Relaxed structures from a DFT study of these cases:
- MoOCl4 adsorbed on a full inhibitor layer of ethanol (bound by EtOH + OH* → C2H5O* + H2O; 5.4 per nm²) on amorphous Al2O3 with 7.2 OH per nm²
- the reaction [C2H5O]* + MoOCl4 → Cl* + [C2H5O]MoOCl3 at a full inhibitor layer of ethanol (bound by EtOH + OH* → C2H5O* + H2O; 5.4 per nm²) on amorphous Al2O3 with 7.2 OH per nm²
- the reaction O-H* + MoOCl4 → O-MoOCl3* + HCl at a full inhibitor layer of ethanol (bound by EtOH + OH* → C2H5O* + H2O; 5.4 per nm²) on amorphous Al2O3 with 7.2 OH per nm²
- MoOCl4 adsorbed on a full inhibitor layer of ethanol (bound by EtOH + OH* → C2H5O* + H2O; 5.4 per nm²), less one molecule per cell, on amorphous Al2O3 with 7.2 OH per nm²
- the reaction [C2H5O]* + MoOCl4 → Cl* + [C2H5O]MoOCl3 at a full inhibitor layer of ethanol (bound by EtOH + OH* → C2H5O* + H2O; 5.4 per nm²), less one molecule per cell, on amorphous Al2O3 with 7.2 OH per nm²
- the reaction O-H* + MoOCl4 → O-MoOCl3* + HCl at a full inhibitor layer of ethanol (bound by EtOH + OH* → C2H5O* + H2O; 5.4 per nm²), less one molecule per cell, on amorphous Al2O3 with 7.2 OH per nm²

They can include metastable forms and reference structures, such as a clean host or a free molecule. Learned potentials proposed many of the starting structures, and made any amorphous part.

A slab (Al36C10Cl4H34MoO62), relaxed in r2SCAN+rVV10 with the first 52 atoms held:
147
Lattice="10.3634 0 0 -0.0736 10.699 0 0 0 27.5" pbc="T T F"
H 0.559 4.656 6
H 9.607 0.713 6.199
H 5.632 10.403 6.731
O 0.467 5.129 6.829
O 9.748 10.666 6.761
H 9.216 6.821 7.071
O 5.081 10.394 7.52
H 5.85 3.325 7.611
H 1.074 0.032 7.696
O 8.667 6.339 7.703
O 9.895 2.857 7.856
O 7.309 9.059 7.923
O 7.394 1.112 8.008
O 5.21 2.731 8.013
O 2.407 3.369 8.13
Al 9.449 4.684 8.081
Al 1.776 5.05 8.104
O 2.843 6.349 8.106
Al 8.641 10.293 8.097
O 1.708 0.529 8.281
Al 1.059 2.227 8.485
Al 5.694 1.061 8.626
O 7.882 4.029 8.639
O 9.609 8.793 8.656
Al 8.473 2.212 8.85
Al 5.698 9.097 8.78
Al 8.071 7.672 8.858
O 3.776 9.044 9.201
Al 3.864 3.176 9.336
O 0.419 4.942 9.326
O 9.387 0.712 9.424
Al 3.141 7.388 9.432
O 4.031 1.361 9.509
O 6.329 7.542 9.528
Al 2.936 10.63 9.5
O 5.972 10.427 9.972
Al 6.879 4.149 10.114
O 0.801 2.328 10.245
O 5.134 4.168 10.174
Al 10.305 8.272 10.16
O 1.593 7.613 10.329
O 9.011 7.104 10.36
O 7.605 2.534 10.503
O 2.728 4.054 10.619
Al 0.226 0.58 10.739
O 4.096 6.629 10.674
Al 0.954 4.024 10.781
O 1.936 10.629 10.955
O 7.274 5.504 11.122
Al 5.875 6.843 11.183
O 9.971 9.604 11.252
Al 4.009 4.947 11.604
Al 5.884 10.112 11.637
Al 8.89 5.937 11.722
O 10.079 4.578 11.96
Al 8.012 1.813 12.091
Al 2 7.264 12.08
O 9.724 1.297 12.196
O 6.367 8.448 12.204
O 4.386 10.561 12.484
O 6.873 0.546 12.591
O 2.494 5.636 12.599
O 5.226 5.985 12.628
O 4.529 3.573 12.731
O 0.295 7.431 12.673
Al 2.555 10.413 12.675
Al 10.121 9.144 12.904
O 2.751 8.54 13.046
O 7.622 3.107 13.188
O 2.299 1.475 13.29
O 8.632 5.942 13.541
O 0.911 10.257 13.521
Al 0.383 1.25 13.706
Al 3.544 2.551 13.731
Al 6.024 3.365 13.779
Al 9.698 4.376 13.848
Al 7.084 8.5 13.883
O 8.83 8.619 13.943
Al 5.399 0.244 14.011
O 0.127 2.887 14.322
Al 2.275 5.402 14.333
Al 5.141 6.172 14.333
O 5.078 1.919 14.468
Al 9.954 7.048 14.452
O 0.583 5.528 14.594
O 6.496 7.161 14.845
O 6.628 9.98 14.802
O 2.907 3.805 14.868
O 6.018 4.728 14.91
O 3.494 6.618 14.901
Al 2.838 8.384 14.909
O 3.911 10.003 14.874
O 9.458 0.802 14.958
Al 7.628 5.645 15.245
O 0.987 8.081 15.163
O 8.637 4.184 15.386
Al 9.211 2.509 15.675
Al 8.033 10.665 15.678
H 3.91 10.091 15.845
O 8.898 6.813 15.957
H 0.761 8.521 15.991
H 3.057 2.234 16.204
C 2.636 3.247 16.198
O 7.603 1.618 16.251
H 1.56 3.159 16.314
H 8.602 7.668 16.338
O 2.978 8.747 16.675
O 8.516 9.46 16.836
H 6.287 3.025 16.935
H 5.053 0.879 16.989
H 4.357 4.192 17.072
O 10.067 2.54 17.226
H 0.019 10.31 17.196
C 6.782 2.125 17.307
C 3.286 4.091 17.256
H 2.847 5.09 17.297
O 6.943 5.462 17.43
H 0.386 4.459 17.569
H 1.854 7.302 17.636
C 9.624 9.686 17.698
C 5.769 1.111 17.78
C 2.739 7.951 17.788
H 3.589 7.261 17.942
H 10.08 8.712 17.923
C 10.118 3.678 18.035
H 6.257 0.188 18.099
H 7.436 2.417 18.135
H 9.126 4.153 18.092
H 3.142 3.628 18.233
H 5.214 1.511 18.631
Cl 6.16 8.169 18.58
H 8.877 0.654 18.777
H 1.739 9.493 18.914
Mo 6.821 6.027 19.008
C 2.568 8.794 19.036
C 9.204 10.36 18.988
H 3.474 9.371 19.224
H 1.243 2.876 19.372
C 0.259 3.348 19.421
H 8.446 9.761 19.496
Cl 8.859 6.848 19.633
H 10.058 10.484 19.658
Cl 4.674 5.701 19.763
H 9.944 2.652 19.919
H 2.371 8.164 19.906
H 0.333 4.251 20.031
Cl 7.309 4.186 20.322

A slab (Al36C10H34O61), relaxed in r2SCAN+rVV10 with the first 52 atoms held:
141
Lattice="10.3634 0 0 -0.0736 10.699 0 0 0 27.5" pbc="T T F"
H 0.559 4.656 6
H 9.607 0.713 6.199
H 5.632 10.403 6.731
O 0.467 5.129 6.829
O 9.748 10.666 6.761
H 9.216 6.821 7.071
O 5.081 10.394 7.52
H 5.85 3.325 7.611
H 1.074 0.032 7.696
O 8.667 6.339 7.703
O 9.895 2.857 7.856
O 7.309 9.059 7.923
O 7.394 1.112 8.008
O 5.21 2.731 8.013
O 2.407 3.369 8.13
Al 9.449 4.684 8.081
Al 1.776 5.05 8.104
O 2.843 6.349 8.106
Al 8.641 10.293 8.097
O 1.708 0.529 8.281
Al 1.059 2.227 8.485
Al 5.694 1.061 8.626
O 7.882 4.029 8.639
O 9.609 8.793 8.656
Al 8.473 2.212 8.85
Al 5.698 9.097 8.78
Al 8.071 7.672 8.858
O 3.776 9.044 9.201
Al 3.864 3.176 9.336
O 0.419 4.942 9.326
O 9.387 0.712 9.424
Al 3.141 7.388 9.432
O 4.031 1.361 9.509
O 6.329 7.542 9.528
Al 2.936 10.63 9.5
O 5.972 10.427 9.972
Al 6.879 4.149 10.114
O 0.801 2.328 10.245
O 5.134 4.168 10.174
Al 10.305 8.272 10.16
O 1.593 7.613 10.329
O 9.011 7.104 10.36
O 7.605 2.534 10.503
O 2.728 4.054 10.619
Al 0.226 0.58 10.739
O 4.096 6.629 10.674
Al 0.954 4.024 10.781
O 1.936 10.629 10.955
O 7.274 5.504 11.122
Al 5.875 6.843 11.183
O 9.971 9.604 11.252
Al 4.009 4.947 11.604
Al 5.876 10.121 11.637
Al 8.896 5.926 11.703
O 10.082 4.57 11.96
Al 8.004 1.818 12.095
Al 2.004 7.271 12.084
O 9.718 1.298 12.202
O 6.363 8.455 12.193
O 4.381 10.57 12.484
O 6.87 0.548 12.59
O 2.491 5.639 12.599
O 5.23 5.978 12.625
O 0.303 7.437 12.683
Al 2.553 10.418 12.684
O 4.505 3.586 12.757
Al 10.119 9.146 12.903
O 2.753 8.544 13.054
O 7.59 3.119 13.172
O 2.29 1.478 13.297
O 8.644 5.941 13.513
O 0.905 10.257 13.527
Al 0.37 1.245 13.722
Al 3.523 2.558 13.76
Al 6.006 3.366 13.796
Al 9.724 4.366 13.848
Al 7.082 8.527 13.866
O 8.83 8.616 13.941
Al 5.384 0.252 14.018
O 0.133 2.88 14.339
Al 2.276 5.406 14.335
Al 5.131 6.18 14.327
O 5.064 1.926 14.481
Al 9.963 7.059 14.461
O 0.581 5.532 14.594
O 6.501 7.166 14.797
O 6.62 9.99 14.798
O 2.895 3.814 14.901
O 6.024 4.746 14.928
O 3.493 6.617 14.896
Al 2.843 8.39 14.922
O 3.891 10.031 14.872
O 9.449 0.803 14.984
Al 7.649 5.652 15.091
O 0.987 8.077 15.183
O 8.625 4.186 15.357
Al 9.214 2.518 15.718
Al 8.019 10.668 15.698
H 3.893 10.094 15.847
O 8.851 6.787 15.942
H 0.786 8.492 16.031
C 2.585 3.285 16.239
O 7.574 1.62 16.26
H 2.936 2.247 16.252
H 8.528 7.643 16.301
H 1.505 3.266 16.356
O 3.028 8.727 16.668
O 8.429 9.421 16.84
H 4.984 1.018 16.943
H 6.382 3.048 17.106
H 4.362 4.117 17.13
O 10.007 2.559 17.274
C 3.283 4.098 17.295
H 2.915 5.125 17.305
H -0.003 10.068 17.277
C 6.808 2.077 17.376
C 5.717 1.098 17.748
H 0.357 4.455 17.718
H 1.905 7.294 17.659
C 9.522 9.523 17.743
C 2.825 7.897 17.775
H 3.655 7.18 17.87
H 6.131 0.106 17.951
H 9.868 8.505 17.974
C 10.036 3.685 18.113
H 7.49 2.232 18.22
H 9.051 4.177 18.158
H 3.08 3.663 18.275
H 5.195 1.436 18.645
H 8.946 0.573 18.803
C 2.728 8.725 19.042
H 1.908 9.442 18.965
C 9.126 10.233 19.021
H 3.653 9.286 19.191
H 1.07 2.775 19.478
C 0.106 3.288 19.512
H 8.269 9.736 19.479
H 9.951 10.235 19.736
H 2.56 8.092 19.916
H 9.747 2.603 19.96
H 0.198 4.165 20.158

A slab (Al36C10Cl4H34MoO62), relaxed in r2SCAN+rVV10 with the first 52 atoms held:
147
Lattice="10.3634 0 0 -0.0736 10.699 0 0 0 27.5" pbc="T T F"
H 0.559 4.656 6
H 9.607 0.713 6.199
H 5.632 10.403 6.731
O 0.467 5.129 6.829
O 9.748 10.666 6.761
H 9.216 6.821 7.071
O 5.081 10.394 7.52
H 5.85 3.325 7.611
H 1.074 0.032 7.696
O 8.667 6.339 7.703
O 9.895 2.857 7.856
O 7.309 9.059 7.923
O 7.394 1.112 8.008
O 5.21 2.731 8.013
O 2.407 3.369 8.13
Al 9.449 4.684 8.081
Al 1.776 5.05 8.104
O 2.843 6.349 8.106
Al 8.641 10.293 8.097
O 1.708 0.529 8.281
Al 1.059 2.227 8.485
Al 5.694 1.061 8.626
O 7.882 4.029 8.639
O 9.609 8.793 8.656
Al 8.473 2.212 8.85
Al 5.698 9.097 8.78
Al 8.071 7.672 8.858
O 3.776 9.044 9.201
Al 3.864 3.176 9.336
O 0.419 4.942 9.326
O 9.387 0.712 9.424
Al 3.141 7.388 9.432
O 4.031 1.361 9.509
O 6.329 7.542 9.528
Al 2.936 10.63 9.5
O 5.972 10.427 9.972
Al 6.879 4.149 10.114
O 0.801 2.328 10.245
O 5.134 4.168 10.174
Al 10.305 8.272 10.16
O 1.593 7.613 10.329
O 9.011 7.104 10.36
O 7.605 2.534 10.503
O 2.728 4.054 10.619
Al 0.226 0.58 10.739
O 4.096 6.629 10.674
Al 0.954 4.024 10.781
O 1.936 10.629 10.955
O 7.274 5.504 11.122
Al 5.875 6.843 11.183
O 9.971 9.604 11.252
Al 4.009 4.947 11.604
Al 5.887 10.115 11.631
Al 8.89 5.939 11.73
O 10.058 4.564 11.958
Al 8.032 1.821 12.089
Al 2.007 7.25 12.081
O 9.735 1.292 12.215
O 6.392 8.457 12.198
O 4.399 10.547 12.498
O 6.875 0.568 12.561
O 2.483 5.618 12.605
O 5.232 5.973 12.608
O 4.522 3.562 12.724
O 0.293 7.422 12.655
Al 2.561 10.41 12.672
Al 10.135 9.143 12.902
O 2.752 8.539 13.039
O 7.675 3.139 13.183
O 2.318 1.459 13.291
O 0.911 10.254 13.542
O 8.62 5.939 13.577
Al 0.375 1.247 13.742
Al 6.042 3.364 13.726
Al 3.568 2.525 13.753
Al 9.648 4.325 13.847
Al 7.123 8.508 13.868
Al 5.466 0.227 14.003
O 8.872 8.582 13.961
Al 2.263 5.361 14.349
Al 5.15 6.161 14.308
O 5.144 1.905 14.422
O 0.142 2.882 14.367
Al 9.972 7.041 14.42
O 0.548 5.493 14.566
O 6.495 7.173 14.803
O 6.774 10.028 14.767
O 2.928 3.763 14.901
O 6.02 4.711 14.864
O 3.514 6.568 14.865
Al 2.884 8.331 14.899
O 4.047 9.905 14.895
O 9.47 0.825 15.042
O 1.031 8.011 15.135
Al 7.588 5.616 15.271
O 8.649 4.184 15.444
Al 9.301 2.538 15.822
Al 8.091 10.661 15.832
H 2.194 1.274 15.932
H 4.037 9.954 15.869
O 8.825 6.916 16.033
H 1.046 7.954 16.103
C 2.706 3.346 16.302
H 3.893 1.526 16.39
O 7.731 1.584 16.519
C 2.874 1.869 16.544
H 1.684 3.597 16.55
H 6.198 2.943 16.678
O 2.948 8.558 16.68
H 0.421 0.121 16.829
H 5.758 1.259 16.945
H 3.405 3.929 16.907
H 0.295 5.249 16.941
O 9.145 9.495 16.892
C 6.518 2.014 17.157
O 10.281 2.639 17.266
H 4.777 7.852 17.337
Cl 1.286 5.871 17.491
H 0.778 9.221 17.457
C 0.03 10.012 17.482
H 2.597 1.686 17.583
Cl 6.895 5.771 17.559
H 3.447 6.774 17.618
C 3.721 7.836 17.615
Cl 6.58 9.462 17.581
Mo 8.348 7.768 17.667
C 9.974 3.148 18.54
H 9.552 4.166 18.47
O 9.784 7.589 18.473
C 6.626 2.201 18.651
H 9.512 0.613 18.902
H 7.24 3.062 18.907
C 10.16 10.499 18.887
H 9.198 2.545 19.023
H 1.641 3.746 19.023
C 3.538 8.413 19.002
H 3.837 9.464 19.02
H 7.028 1.309 19.136
H 5.624 2.38 19.052
H 0.818 0.175 19.274
H 2.489 8.349 19.305
C 0.824 3.17 19.454
H 9.825 9.705 19.552
H 1.181 2.16 19.65
H 4.147 7.874 19.731
Cl 7.39 7.608 19.846
H 0.561 3.627 20.411

A slab (Al36C10Cl3H33MoO62), relaxed in r2SCAN+rVV10 with the first 52 atoms held:
145
Lattice="10.3634 0 0 -0.0736 10.699 0 0 0 27.5" pbc="T T F"
H 0.559 4.656 6
H 9.607 0.713 6.199
H 5.632 10.403 6.731
O 0.467 5.129 6.829
O 9.748 10.666 6.761
H 9.216 6.821 7.071
O 5.081 10.394 7.52
H 5.85 3.325 7.611
H 1.074 0.032 7.696
O 8.667 6.339 7.703
O 9.895 2.857 7.856
O 7.309 9.059 7.923
O 7.394 1.112 8.008
O 5.21 2.731 8.013
O 2.407 3.369 8.13
Al 9.449 4.684 8.081
Al 1.776 5.05 8.104
O 2.843 6.349 8.106
Al 8.641 10.293 8.097
O 1.708 0.529 8.281
Al 1.059 2.227 8.485
Al 5.694 1.061 8.626
O 7.882 4.029 8.639
O 9.609 8.793 8.656
Al 8.473 2.212 8.85
Al 5.698 9.097 8.78
Al 8.071 7.672 8.858
O 3.776 9.044 9.201
Al 3.864 3.176 9.336
O 0.419 4.942 9.326
O 9.387 0.712 9.424
Al 3.141 7.388 9.432
O 4.031 1.361 9.509
O 6.329 7.542 9.528
Al 2.936 10.63 9.5
O 5.972 10.427 9.972
Al 6.879 4.149 10.114
O 0.801 2.328 10.245
O 5.134 4.168 10.174
Al 10.305 8.272 10.16
O 1.593 7.613 10.329
O 9.011 7.104 10.36
O 7.605 2.534 10.503
O 2.728 4.054 10.619
Al 0.226 0.58 10.739
O 4.096 6.629 10.674
Al 0.954 4.024 10.781
O 1.936 10.629 10.955
O 7.274 5.504 11.122
Al 5.875 6.843 11.183
O 9.971 9.604 11.252
Al 4.009 4.947 11.604
Al 5.88 10.12 11.635
Al 8.887 5.924 11.722
O 10.07 4.565 11.962
Al 8.022 1.823 12.092
Al 2.023 7.281 12.075
O 9.73 1.291 12.213
O 6.387 8.458 12.196
O 4.395 10.563 12.503
O 6.869 0.569 12.566
O 2.482 5.643 12.578
O 5.233 5.967 12.608
O 4.498 3.568 12.749
O 0.317 7.447 12.67
Al 2.562 10.427 12.68
Al 10.131 9.159 12.904
O 2.763 8.558 13.052
O 7.638 3.139 13.171
O 2.312 1.468 13.32
O 0.911 10.259 13.546
O 8.642 5.941 13.559
Al 0.369 1.249 13.743
Al 6.024 3.367 13.747
Al 3.551 2.542 13.801
Al 9.669 4.339 13.861
Al 7.121 8.508 13.867
Al 5.458 0.241 14.015
O 8.874 8.597 13.969
Al 2.271 5.401 14.308
Al 5.149 6.161 14.309
O 0.136 2.88 14.365
Al 9.998 7.04 14.396
O 5.127 1.914 14.459
O 0.57 5.502 14.588
O 6.51 7.154 14.784
O 6.762 10.024 14.764
O 2.922 3.83 14.901
O 6.003 4.713 14.892
O 3.514 6.591 14.858
Al 2.904 8.36 14.915
O 4.035 9.945 14.912
O 9.448 0.818 15.027
O 1.053 8.002 15.171
Al 7.582 5.611 15.263
O 8.622 4.169 15.412
Al 9.273 2.53 15.806
Al 8.095 10.619 15.833
O 8.86 6.908 15.943
H 4.096 9.936 15.888
H 2.218 1.491 16.117
H 0.994 8.036 16.136
C 2.61 3.599 16.322
O 7.706 1.522 16.516
H 1.562 3.85 16.464
H 3.885 1.88 16.608
C 2.84 2.165 16.713
O 3.067 8.597 16.687
H 0.356 0.348 16.844
H 6.231 2.888 16.919
H 3.251 4.278 16.893
H 5.74 1.194 16.985
O 9.241 9.553 16.96
C 6.537 1.893 17.258
O 10.224 2.641 17.263
H 0.939 9.484 17.364
H 4.254 7.111 17.5
Cl 6.641 9.116 17.474
C 0.112 10.185 17.478
Cl 7.075 5.801 17.633
H 2.517 6.799 17.567
Mo 8.689 7.711 17.615
C 3.278 7.594 17.656
H 2.537 2.032 17.751
O 10.298 7.51 18.047
H 0.825 5.093 18.077
H 8.968 3.971 18.237
C 9.884 3.388 18.405
C 6.735 1.863 18.755
C 0.617 4.344 18.843
C 10.284 10.602 18.91
H 9.487 0.551 19.004
H 7.052 0.873 19.084
H 7.465 2.602 19.079
H 1.543 3.808 19.068
C 3.223 8.181 19.05
H 0.869 0.477 19.221
H 5.784 2.092 19.243
H 9.673 2.708 19.244
H 2.24 8.613 19.248
H 3.978 8.961 19.159
H 10.175 9.747 19.578
H 0.309 4.876 19.747
H 3.414 7.41 19.801
Cl 8.129 7.609 19.874

A slab (Al36C10H34O61), relaxed in r2SCAN+rVV10 with the first 52 atoms held:
141
Lattice="10.3634 0 0 -0.0736 10.699 0 0 0 27.5" pbc="T T F"
H 0.559 4.656 6
H 9.607 0.713 6.199
H 5.632 10.403 6.731
O 0.467 5.129 6.829
O 9.748 10.666 6.761
H 9.216 6.821 7.071
O 5.081 10.394 7.52
H 5.85 3.325 7.611
H 1.074 0.032 7.696
O 8.667 6.339 7.703
O 9.895 2.857 7.856
O 7.309 9.059 7.923
O 7.394 1.112 8.008
O 5.21 2.731 8.013
O 2.407 3.369 8.13
Al 9.449 4.684 8.081
Al 1.776 5.05 8.104
O 2.843 6.349 8.106
Al 8.641 10.293 8.097
O 1.708 0.529 8.281
Al 1.059 2.227 8.485
Al 5.694 1.061 8.626
O 7.882 4.029 8.639
O 9.609 8.793 8.656
Al 8.473 2.212 8.85
Al 5.698 9.097 8.78
Al 8.071 7.672 8.858
O 3.776 9.044 9.201
Al 3.864 3.176 9.336
O 0.419 4.942 9.326
O 9.387 0.712 9.424
Al 3.141 7.388 9.432
O 4.031 1.361 9.509
O 6.329 7.542 9.528
Al 2.936 10.63 9.5
O 5.972 10.427 9.972
Al 6.879 4.149 10.114
O 0.801 2.328 10.245
O 5.134 4.168 10.174
Al 10.305 8.272 10.16
O 1.593 7.613 10.329
O 9.011 7.104 10.36
O 7.605 2.534 10.503
O 2.728 4.054 10.619
Al 0.226 0.58 10.739
O 4.096 6.629 10.674
Al 0.954 4.024 10.781
O 1.936 10.629 10.955
O 7.274 5.504 11.122
Al 5.875 6.843 11.183
O 9.971 9.604 11.252
Al 4.009 4.947 11.604
Al 5.874 10.123 11.64
Al 8.894 5.924 11.703
O 10.082 4.569 11.96
Al 8.004 1.817 12.095
Al 2.005 7.28 12.082
O 9.718 1.296 12.205
O 6.362 8.456 12.194
O 4.38 10.57 12.493
O 6.87 0.548 12.592
O 2.486 5.645 12.584
O 5.234 5.974 12.621
O 0.307 7.447 12.69
Al 2.551 10.417 12.687
O 4.497 3.59 12.772
Al 10.113 9.152 12.903
O 2.759 8.545 13.057
O 7.587 3.116 13.173
O 2.291 1.476 13.307
O 8.645 5.943 13.511
O 0.904 10.255 13.525
Al 0.371 1.244 13.727
Al 3.518 2.559 13.777
Al 6.005 3.361 13.802
Al 9.723 4.361 13.848
Al 7.082 8.527 13.868
O 8.83 8.62 13.947
Al 5.379 0.25 14.029
O 0.136 2.879 14.344
Al 2.273 5.413 14.314
Al 5.14 6.171 14.322
O 5.061 1.925 14.493
Al 9.969 7.063 14.459
O 0.58 5.53 14.59
O 6.502 7.164 14.798
O 6.621 9.991 14.801
O 2.868 3.822 14.894
O 6.03 4.742 14.929
O 3.503 6.604 14.883
Al 2.858 8.375 14.926
O 3.883 10.028 14.888
O 9.462 0.801 14.997
Al 7.655 5.649 15.092
O 1.011 8.067 15.193
O 8.628 4.184 15.356
Al 9.225 2.519 15.733
Al 8.031 10.659 15.703
O 8.857 6.788 15.94
H 3.9 10.063 15.865
H 0.891 8.285 16.127
H 2.3 2.315 16.21
C 2.471 3.395 16.244
O 7.59 1.603 16.288
H 8.524 7.644 16.291
H 1.509 3.851 16.466
O 3.062 8.642 16.692
H 4.494 3.305 16.946
O 8.403 9.408 16.851
H 5.009 1.002 16.989
C 3.549 3.768 17.224
H 0.053 9.787 17.217
O 10 2.603 17.296
H 6.48 2.983 17.31
H 3.692 4.849 17.257
H 1.717 6.398 17.432
H 4.168 7.044 17.389
C 6.875 1.974 17.467
H 0.012 4.612 17.672
C 3.392 7.751 17.722
C 9.513 9.428 17.737
C 5.766 0.992 17.776
H 6.089 10.677 17.875
C 9.893 3.731 18.128
H 9.699 8.395 18.057
H 3.268 3.428 18.223
C 2.187 6.978 18.233
H 7.582 2.022 18.301
H 8.84 4.027 18.268
H 9.281 0.655 18.639
H 1.438 7.666 18.633
H 3.83 8.321 18.552
H 5.277 1.256 18.716
C 9.27 10.308 18.946
H 2.469 6.284 19.029
H 1.201 3.173 19.372
C 0.151 3.454 19.484
H 8.349 10.014 19.454
H 10.1 10.22 19.651
H 10.002 2.627 19.982
H 0.094 4.336 20.126

A slab (Al36C10Cl4H34MoO62), relaxed in r2SCAN+rVV10 with the first 52 atoms held:
147
Lattice="10.3634 0 0 -0.0736 10.699 0 0 0 27.5" pbc="T T F"
H 0.559 4.656 6
H 9.607 0.713 6.199
H 5.632 10.403 6.731
O 0.467 5.129 6.829
O 9.748 10.666 6.761
H 9.216 6.821 7.071
O 5.081 10.394 7.52
H 5.85 3.325 7.611
H 1.074 0.032 7.696
O 8.667 6.339 7.703
O 9.895 2.857 7.856
O 7.309 9.059 7.923
O 7.394 1.112 8.008
O 5.21 2.731 8.013
O 2.407 3.369 8.13
Al 9.449 4.684 8.081
Al 1.776 5.05 8.104
O 2.843 6.349 8.106
Al 8.641 10.293 8.097
O 1.708 0.529 8.281
Al 1.059 2.227 8.485
Al 5.694 1.061 8.626
O 7.882 4.029 8.639
O 9.609 8.793 8.656
Al 8.473 2.212 8.85
Al 5.698 9.097 8.78
Al 8.071 7.672 8.858
O 3.776 9.044 9.201
Al 3.864 3.176 9.336
O 0.419 4.942 9.326
O 9.387 0.712 9.424
Al 3.141 7.388 9.432
O 4.031 1.361 9.509
O 6.329 7.542 9.528
Al 2.936 10.63 9.5
O 5.972 10.427 9.972
Al 6.879 4.149 10.114
O 0.801 2.328 10.245
O 5.134 4.168 10.174
Al 10.305 8.272 10.16
O 1.593 7.613 10.329
O 9.011 7.104 10.36
O 7.605 2.534 10.503
O 2.728 4.054 10.619
Al 0.226 0.58 10.739
O 4.096 6.629 10.674
Al 0.954 4.024 10.781
O 1.936 10.629 10.955
O 7.274 5.504 11.122
Al 5.875 6.843 11.183
O 9.971 9.604 11.252
Al 4.009 4.947 11.604
Al 5.878 10.123 11.638
Al 8.893 5.924 11.713
O 10.066 4.552 11.952
Al 8.015 1.816 12.093
Al 2.019 7.274 12.07
O 9.721 1.282 12.216
O 6.379 8.466 12.201
O 4.388 10.579 12.495
O 6.874 0.549 12.6
O 2.499 5.646 12.589
O 5.229 5.98 12.617
O 0.306 7.429 12.646
O 4.521 3.573 12.736
Al 2.556 10.424 12.679
Al 10.133 9.139 12.903
O 2.765 8.557 13.03
O 7.637 3.118 13.188
O 2.293 1.474 13.321
O 8.638 5.937 13.523
O 0.908 10.254 13.544
Al 0.359 1.235 13.745
Al 3.543 2.554 13.754
Al 6.028 3.374 13.775
Al 9.641 4.341 13.849
Al 7.122 8.52 13.868
Al 5.42 0.248 14.021
O 8.866 8.607 13.97
Al 2.28 5.412 14.32
Al 5.164 6.178 14.319
O 0.072 2.857 14.36
Al 9.981 7.01 14.388
O 5.089 1.923 14.465
O 0.58 5.47 14.565
O 6.533 7.169 14.783
O 6.68 9.996 14.822
O 2.901 3.817 14.876
O 6.014 4.73 14.9
O 3.523 6.617 14.883
Al 2.875 8.371 14.896
O 3.967 9.975 14.889
O 9.445 0.772 15.057
O 1.046 7.992 15.089
Al 7.597 5.665 15.299
O 8.6 4.183 15.415
Al 9.208 2.524 15.759
Al 8.001 10.684 15.786
O 8.983 6.785 15.923
H 3.943 10.04 15.862
H 0.955 8.205 16.027
H 2.752 2.265 16.244
C 2.556 3.344 16.224
O 7.575 1.615 16.352
H 1.485 3.471 16.359
H 0.009 10.02 16.446
H 9.438 6.316 16.633
O 2.871 8.715 16.672
H 4.858 1.57 16.81
H 4.447 3.935 17.076
C 3.38 4.074 17.249
H 3.176 5.145 17.223
O 8.507 9.533 17.163
O 10.02 2.619 17.306
H 6.652 3.195 17.262
O 6.091 8.798 17.285
C 9.963 9.594 17.362
C 6.827 2.135 17.463
H 4.051 7.206 17.456
H 10.283 8.559 17.467
Cl 6.682 5.991 17.59
C 5.518 1.407 17.661
H 5.672 0.335 17.788
H 0.307 4.534 17.752
H 1.582 6.632 17.795
C 3.306 7.952 17.768
C 9.986 3.752 18.135
H 8.986 4.213 18.144
H 3.127 3.71 18.247
H 7.454 2.062 18.357
H 10.122 0.73 18.487
C 2.163 7.255 18.485
Mo 7.202 8.394 18.464
H 3.808 8.613 18.485
C 0.053 10.405 18.549
H 1.145 10.443 18.494
H 5.024 1.775 18.563
H 1.487 7.981 18.938
Cl 9.134 7.242 19.114
H 2.541 6.605 19.278
H 10.135 9.951 19.497
H 1.02 2.944 19.567
C 0.027 3.398 19.552
Cl 7.357 10.245 19.798
H 9.687 2.681 19.983
Cl 5.863 7.588 20.131
H 0.04 4.289 20.184
